Relaxed structures: Pm-3m BaSnO3(100) on Pnma SrZrO3(010)

2 cells of BaSnO3(100) on 1 of SrZrO3(010), with [01-1] along [001]; the film is strained by −0.1% and −0.8% in the plane and +0.5% along its normal. The learned potential PET-MAD placed the film on the substrate, for up to three pairs of terminations. DFT then relaxed up to 6 Å on each side of the interface, with the rest of the substrate held and the rest of the film rigid, and the same atoms of each slab alone.

The interface (10 Ba, 60 O, 10 Sn, 10 Sr and 10 Zr atoms), relaxed in r2SCAN+rVV10:
100
Lattice="5.782 0 0 0 5.8258 0 0 0 53.76" pbc="T T F"
O 4.189 1.306 7.27
O 4.484 4.22 7.265
Zr 5.714 0.023 7.543
Zr 2.957 2.938 7.542
O 1.35 1.535 7.765
O 1.542 4.449 7.767
Sr 2.829 0.134 9.386
Sr 0.061 3.045 9.384
O 3.302 2.832 9.496
O 5.373 5.742 9.496
O 1.225 1.672 11.222
O 1.665 4.585 11.224
Zr 2.884 2.901 11.554
Zr 0.005 5.813 11.554
O 4.118 1.238 11.853
O 4.555 4.151 11.853
O 0.42 0.107 13.591
Sr 5.746 2.735 13.591
O 2.47 3.02 13.591
Sr 2.927 5.648 13.591
O 4.118 1.238 15.329
O 4.555 4.151 15.329
Zr 0 0 15.642
Zr 2.891 2.913 15.642
O 1.227 1.675 15.955
O 1.664 4.588 15.955
Sr 2.855 0.178 17.692
O 3.312 2.806 17.692
Sr 0.036 3.091 17.692
O 5.361 5.718 17.692
O 1.227 1.675 19.43
O 1.664 4.588 19.43
Zr 0 0 19.743
Zr 2.891 2.913 19.743
O 4.118 1.238 20.056
O 4.555 4.151 20.056
O 0.414 0.111 21.791
Sr 5.747 2.729 21.803
O 2.477 3.023 21.791
Sr 2.926 5.642 21.803
O 4.097 1.222 23.576
O 4.575 4.135 23.573
Zr 2.869 2.898 23.834
Zr 0.021 5.811 23.834
O 1.176 1.728 24.1
O 1.715 4.642 24.097
Sr 2.902 0.074 25.934
O 3.197 2.869 25.888
Sr 5.77 2.989 25.934
O 5.475 5.774 25.888
O 1.436 1.472 27.699
O 1.454 4.385 27.702
Sn 5.769 0.012 27.894
Sn 2.903 2.925 27.894
O 4.334 1.462 28.032
O 4.337 4.374 28.036
O 0.124 0.007 29.956
Ba 2.899 0.007 29.961
O 2.766 2.916 29.956
Ba 5.773 2.92 29.961
Sn 0.01 0.006 32.02
O 4.336 1.462 31.978
Sn 2.88 2.919 32.02
O 4.336 4.375 31.977
O 1.444 1.463 32.066
O 1.445 4.376 32.065
Ba 2.89 0.006 34.084
O 5.781 0.006 34.084
O 2.89 2.918 34.084
Ba 5.781 2.918 34.084
Sn 5.781 0.006 36.156
O 1.445 1.462 36.156
O 4.336 1.462 36.156
Sn 2.89 2.918 36.156
O 1.445 4.375 36.156
O 4.336 4.375 36.156
Ba 2.89 0.006 38.228
O 5.781 0.006 38.228
O 2.89 2.918 38.228
Ba 5.781 2.918 38.228
Sn 5.781 0.006 40.3
O 1.445 1.462 40.3
O 4.336 1.462 40.3
Sn 2.89 2.918 40.3
O 1.445 4.375 40.3
O 4.336 4.375 40.3
Ba 2.889 0.004 42.34
Ba 5.78 2.917 42.34
O -0.001 0.005 42.368
O 2.89 2.918 42.368
Sn 0.001 0.004 44.445
O 1.446 1.46 44.423
O 4.336 1.459 44.422
Sn 2.892 2.917 44.445
O 1.445 4.372 44.422
O 4.337 4.373 44.423
Ba 2.892 0.005 46.372
Ba 0.001 2.918 46.372
O 0 0.001 46.49
O 2.891 2.914 46.49

The strained slab of Pm-3m BaSnO3(100) alone (10 Ba, 30 O and 10 Sn atoms), relaxed in r2SCAN+rVV10:
50
Lattice="5.782 0 0 0 5.8258 0 0 0 32" pbc="T T F"
O 1.443 1.455 6.717
O 4.334 1.454 6.717
Sn 2.889 2.912 6.738
O 1.444 4.369 6.717
O 4.336 4.367 6.717
Sn 5.78 5.824 6.738
Ba 5.78 2.912 8.718
Ba 2.889 5.825 8.718
O 2.889 2.912 8.762
O 5.78 5.824 8.762
Sn 5.78 0 10.831
O 1.445 1.454 10.823
O 4.336 1.458 10.823
Sn 2.889 2.912 10.831
O 1.441 4.367 10.823
O 4.332 4.37 10.823
Ba 2.888 0 12.891
O 5.779 0 12.891
O 2.888 2.913 12.891
Ba 5.779 2.913 12.891
Sn 5.779 0 14.963
O 1.443 1.457 14.963
O 4.334 1.457 14.963
Sn 2.888 2.913 14.963
O 1.443 4.37 14.963
O 4.334 4.37 14.963
Ba 2.888 0 17.035
O 5.779 0 17.035
O 2.888 2.913 17.035
Ba 5.779 2.913 17.035
Sn 5.779 0 19.106
O 1.443 1.457 19.106
O 4.334 1.457 19.106
Sn 2.888 2.913 19.106
O 1.443 4.37 19.106
O 4.334 4.37 19.106
Ba 5.778 2.912 21.147
Ba 2.887 5.825 21.147
O 5.779 0 21.174
O 2.888 2.913 21.174
O 1.444 1.455 23.229
O 4.334 1.454 23.229
O 1.443 4.367 23.229
O 4.335 4.367 23.229
Sn 2.889 2.911 23.251
Sn 5.78 5.824 23.251
Ba 2.89 0 25.179
Ba 5.781 2.913 25.179
O 2.889 2.909 25.296
O 5.78 5.822 25.296

The interface (10 Ba, 60 O, 10 Sn, 10 Sr and 10 Zr atoms), relaxed in r2SCAN+rVV10:
100
Lattice="5.782 0 0 0 5.8258 0 0 0 53.76" pbc="T T F"
O 3.272 2.736 7.301
O 5.402 5.648 7.3
Sr 3.007 0.238 7.444
Sr 5.671 3.154 7.449
O 1.163 1.737 9.047
O 1.73 4.651 9.046
Zr 0.014 0.02 9.3
Zr 2.879 2.931 9.301
O 4.058 1.171 9.601
O 4.616 4.085 9.602
O 0.414 0.118 11.397
Sr 5.761 2.729 11.412
O 2.478 3.032 11.397
Sr 2.914 5.641 11.411
O 4.118 1.238 13.122
O 4.555 4.151 13.122
Zr 0 0 13.435
Zr 2.891 2.913 13.435
O 1.227 1.675 13.748
O 1.664 4.588 13.748
Sr 2.855 0.178 15.486
O 3.312 2.806 15.486
Sr 0.036 3.091 15.486
O 5.361 5.718 15.486
O 1.227 1.675 17.224
O 1.664 4.588 17.224
Zr 0 0 17.537
Zr 2.891 2.913 17.537
O 4.118 1.238 17.85
O 4.555 4.151 17.85
O 0.42 0.107 19.588
Sr 5.746 2.735 19.588
O 2.47 3.02 19.588
Sr 2.927 5.648 19.588
O 4.113 1.233 21.337
O 4.559 4.146 21.337
Zr 2.882 2.91 21.634
Zr 0.008 5.823 21.634
O 1.214 1.688 21.94
O 1.677 4.601 21.94
Sr 2.873 0.163 23.709
O 3.258 2.818 23.685
Sr 0.016 3.075 23.709
O 5.414 5.731 23.685
O 1.248 1.653 25.52
O 1.642 4.566 25.52
Zr 5.757 0.018 25.73
Zr 2.914 2.931 25.73
O 4.109 1.23 25.884
O 4.563 4.142 25.884
O 2.783 2.909 27.859
Ba 5.775 2.885 27.895
O 0.106 5.822 27.859
Ba 2.896 5.798 27.894
O 4.358 1.458 29.881
Sn 2.881 2.892 29.925
O 4.313 4.372 29.881
Sn 0.008 5.805 29.925
O 1.474 1.406 29.976
O 1.414 4.319 29.976
O 2.919 2.893 31.991
Ba 5.779 2.891 31.996
Ba 2.891 5.804 31.996
O 5.752 5.806 31.991
O 1.444 1.435 34.055
O 4.335 1.435 34.055
Sn 2.89 2.892 34.055
O 1.444 4.348 34.055
O 4.335 4.348 34.055
Sn 5.781 5.805 34.055
O 2.89 2.892 36.127
Ba 5.781 2.892 36.127
Ba 2.89 5.805 36.127
O 5.781 5.805 36.127
O 1.444 1.435 38.199
O 4.335 1.435 38.199
Sn 2.89 2.892 38.199
O 1.444 4.348 38.199
O 4.335 4.348 38.199
Sn 5.781 5.805 38.199
O 2.89 2.892 40.271
Ba 5.781 2.892 40.271
Ba 2.89 5.805 40.271
O 5.781 5.805 40.271
O 1.446 1.434 42.336
O 4.336 1.433 42.336
Sn 2.892 2.89 42.33
O 1.445 4.346 42.336
O 4.337 4.347 42.336
Sn 0.001 5.803 42.33
O 2.891 2.889 44.397
O 0 5.802 44.397
Ba 0 2.889 44.45
Ba 2.89 5.802 44.45
Sn 2.891 2.889 46.428
Sn 0 5.802 46.428
O 1.447 1.431 46.454
O 4.335 1.431 46.452
O 1.444 4.344 46.452
O 4.338 4.343 46.454

The strained slab of Pm-3m BaSnO3(100) alone (10 Ba, 30 O and 10 Sn atoms), relaxed in r2SCAN+rVV10:
50
Lattice="5.782 0 0 0 5.8258 0 0 0 32" pbc="T T F"
O 2.888 2.895 6.707
O 5.779 5.808 6.707
Ba 5.779 2.896 6.83
Ba 2.888 5.809 6.83
Sn 2.888 2.896 8.748
Sn 5.779 5.809 8.748
O 1.442 1.439 8.776
O 4.333 1.439 8.776
O 1.442 4.352 8.776
O 4.333 4.352 8.776
O 2.887 2.896 10.831
O 5.779 5.809 10.831
Ba 5.778 2.897 10.85
Ba 2.887 5.809 10.85
O 1.442 1.44 12.896
O 4.333 1.44 12.896
Sn 2.887 2.897 12.896
O 1.442 4.353 12.896
O 4.333 4.353 12.896
Sn 5.778 5.81 12.896
O 2.887 2.897 14.967
Ba 5.778 2.897 14.967
Ba 2.887 5.81 14.967
O 5.778 5.81 14.967
O 1.442 1.44 17.039
O 4.333 1.44 17.039
Sn 2.887 2.897 17.039
O 1.442 4.353 17.039
O 4.333 4.353 17.039
Sn 5.778 5.81 17.039
O 2.887 2.897 19.111
Ba 5.778 2.897 19.111
Ba 2.887 5.81 19.111
O 5.778 5.81 19.111
O 1.444 1.439 21.176
O 4.334 1.438 21.176
Sn 2.89 2.895 21.17
O 1.443 4.351 21.176
O 4.335 4.352 21.176
Sn 5.781 5.808 21.17
O 2.889 2.894 23.238
O 5.78 5.807 23.238
Ba 5.779 2.894 23.29
Ba 2.888 5.807 23.29
O 1.445 1.436 25.294
O 4.332 1.436 25.292
Sn 2.889 2.894 25.268
O 1.441 4.349 25.292
O 4.336 4.349 25.294
Sn 5.78 5.807 25.268

The interface (10 Ba, 60 O, 10 Sn, 10 Sr and 10 Zr atoms), relaxed in r2SCAN+rVV10:
100
Lattice="5.782 0 0 0 5.8258 0 0 0 53.76" pbc="T T F"
O 3.272 2.736 7.135
O 5.402 5.648 7.134
Sr 3.007 0.238 7.279
Sr 5.671 3.154 7.283
O 1.163 1.737 8.881
O 1.73 4.651 8.88
Zr 0.014 0.02 9.135
Zr 2.879 2.931 9.135
O 4.058 1.171 9.436
O 4.616 4.085 9.437
O 0.414 0.118 11.232
Sr 5.761 2.729 11.246
O 2.478 3.032 11.232
Sr 2.914 5.641 11.245
O 4.118 1.238 12.957
O 4.555 4.151 12.957
Zr 0 0 13.27
Zr 2.891 2.913 13.27
O 1.227 1.675 13.583
O 1.664 4.588 13.583
Sr 2.855 0.178 15.321
O 3.312 2.806 15.321
Sr 0.036 3.091 15.321
O 5.361 5.718 15.321
O 1.227 1.675 17.058
O 1.664 4.588 17.058
Zr 0 0 17.371
Zr 2.891 2.913 17.371
O 4.118 1.238 17.684
O 4.555 4.151 17.684
O 0.42 0.107 19.422
Sr 5.746 2.735 19.422
O 2.47 3.02 19.422
Sr 2.927 5.648 19.422
O 4.094 1.225 21.155
O 4.55 4.149 21.232
Zr 2.861 2.886 21.466
Zr 0.012 5.821 21.467
O 1.165 1.733 21.662
O 1.669 4.604 21.84
O 5.457 0.155 23.512
O 3.22 2.68 23.516
Sr 5.737 2.943 23.537
Sr 2.91 0.123 23.572
O 1.389 1.501 25.15
O 4.273 4.412 25.276
Zr 5.744 0.055 25.554
Zr 2.892 2.951 25.553
O 1.383 4.377 25.84
O 4.274 1.46 25.978
O 2.799 2.897 27.76
O 5.722 5.819 27.769
Sn 1.353 4.341 28.036
Sn 4.243 1.427 28.06
O 5.691 2.896 28.238
O 2.804 5.793 28.238
Ba 1.354 1.429 30.069
O 4.244 1.434 30.096
O 1.358 4.343 30.092
Ba 4.245 4.343 30.073
O 2.802 2.888 32.135
O 5.69 5.8 32.132
Sn 4.245 1.431 32.161
O 5.692 2.886 32.177
Sn 1.355 4.344 32.155
O 2.8 5.802 32.177
Ba 1.354 1.431 34.22
O 4.245 1.431 34.22
O 1.354 4.344 34.22
Ba 4.245 4.344 34.22
Sn 4.245 1.431 36.291
O 2.8 2.887 36.291
O 5.691 2.887 36.291
Sn 1.354 4.344 36.291
O 2.8 5.8 36.291
O 5.691 5.8 36.291
Ba 1.354 1.431 38.363
O 4.245 1.431 38.363
O 1.354 4.344 38.363
Ba 4.245 4.344 38.363
Sn 4.245 1.431 40.435
O 2.8 2.887 40.435
O 5.691 2.887 40.435
Sn 1.354 4.344 40.435
O 2.8 5.8 40.435
O 5.691 5.8 40.435
Ba 1.353 1.43 42.475
O 4.245 1.43 42.503
O 1.354 4.343 42.503
Ba 4.244 4.343 42.475
Sn 4.247 1.429 44.58
O 2.8 2.885 44.557
O 5.692 2.885 44.558
Sn 1.356 4.342 44.58
O 2.801 5.798 44.558
O 5.691 5.798 44.557
Ba 1.356 1.431 46.508
Ba 4.247 4.343 46.508
O 4.246 1.427 46.625
O 1.355 4.34 46.625
